Relaxed structures: Fm-3m Au(111) on P63/mmc Na3P(10-10)

6 cells of Au(111) on 1 of Na3P(10-10), with [1-21] along [1-210]; the film is strained by +0.1% and −2.7% in the plane and +1.8% along its normal. The learned potential PET-MAD placed the film on the substrate, for up to three pairs of terminations. DFT then relaxed up to 6 Å on each side of the interface, with the rest of the substrate held and the rest of the film rigid, and the same atoms of each slab alone.

The interface (Au30Na36P12), relaxed in r2SCAN+rVV10:
78
Lattice="4.8991 0 0 0 8.7345 0 0 0 50.4" pbc="T T F"
Na 0.002 6.554 6.761
Na 2.45 0.643 8.137
Na 2.448 3.714 8.136
P 2.451 6.546 8.214
P 0 2.18 9.407
Na 4.893 5.071 9.577
Na 0 8.023 9.584
Na 2.451 2.174 10.91
Na 2.447 6.537 11.009
Na 0 0.713 12.377
Na 0 3.655 12.377
P 0 6.551 12.377
P 2.45 2.184 13.791
Na 2.45 5.08 13.791
Na 2.45 8.022 13.791
Na 0 2.184 15.206
Na 0 6.551 15.206
Na 2.45 0.713 16.62
Na 2.45 3.655 16.62
P 2.45 6.551 16.62
P 0 2.184 18.034
Na 0 5.08 18.034
Na 0 8.022 18.034
Na 2.45 2.184 19.448
Na 2.45 6.551 19.448
Na 0 0.713 20.863
Na 0 3.655 20.863
P 0 6.551 20.863
P 2.45 2.184 22.277
Na 2.45 5.08 22.277
Na 2.45 8.022 22.277
Na 0 2.184 23.691
Na 0 6.551 23.691
Na 2.45 0.713 25.105
Na 2.45 3.655 25.105
P 2.45 6.551 25.105
P 0 2.187 26.507
Na 0.001 5.12 26.456
Na 0.013 8.023 26.563
Na 2.45 2.072 27.897
Na 2.463 6.536 28.049
Na 0.05 3.736 29.096
Na 4.837 0.558 29.445
P 0.017 6.506 29.408
P 2.471 2.147 30.656
Na 2.554 5.046 30.99
Na 2.297 8.003 31.117
Na 0.027 2.533 31.689
Au 2.481 2.352 33.207
Au 0.051 6.763 33.73
Au 2.495 5.327 33.903
Au 0.043 0.898 33.996
Au 0.037 3.91 34.038
Au 2.502 8.195 33.969
Au 1.793 0.98 36.3
Au 4.221 2.397 36.315
Au 1.8 3.828 36.294
Au 4.209 5.333 36.367
Au 1.745 6.761 36.358
Au 4.219 8.209 36.358
Au 3.558 0.946 38.732
Au 1.109 2.401 38.732
Au 3.558 3.857 38.732
Au 1.109 5.313 38.732
Au 3.558 6.769 38.732
Au 1.109 8.225 38.732
Au 0.297 0.94 41.15
Au 2.747 2.396 41.15
Au 0.297 3.852 41.15
Au 2.747 5.308 41.15
Au 0.297 6.763 41.15
Au 2.747 8.219 41.15
Au 1.936 0.941 43.629
Au 4.386 2.397 43.629
Au 1.936 3.853 43.629
Au 4.386 5.309 43.629
Au 1.936 6.764 43.629
Au 4.386 8.22 43.629

The strained slab of Fm-3m Au(111) alone (Au30), relaxed in r2SCAN+rVV10:
30
Lattice="4.8991 0 0 0 8.7345 0 0 0 23.04" pbc="T T F"
Au 0.013 0.931 6.696
Au 2.462 2.387 6.702
Au 0.012 3.844 6.704
Au 2.462 5.301 6.702
Au 0.013 6.757 6.697
Au 2.462 8.211 6.701
Au 1.688 0.935 9.134
Au 4.138 2.389 9.134
Au 1.689 3.847 9.134
Au 4.139 5.304 9.134
Au 1.688 6.759 9.134
Au 4.139 8.214 9.133
Au 3.398 0.938 11.523
Au 0.949 2.394 11.523
Au 3.398 3.849 11.523
Au 0.949 5.305 11.523
Au 3.398 6.761 11.523
Au 0.949 8.217 11.523
Au 0.137 0.933 13.941
Au 2.587 2.388 13.941
Au 0.137 3.844 13.941
Au 2.587 5.3 13.941
Au 0.137 6.756 13.941
Au 2.587 8.211 13.941
Au 1.776 0.933 16.421
Au 4.226 2.389 16.421
Au 1.776 3.845 16.421
Au 4.226 5.301 16.421
Au 1.776 6.757 16.421
Au 4.226 8.212 16.421
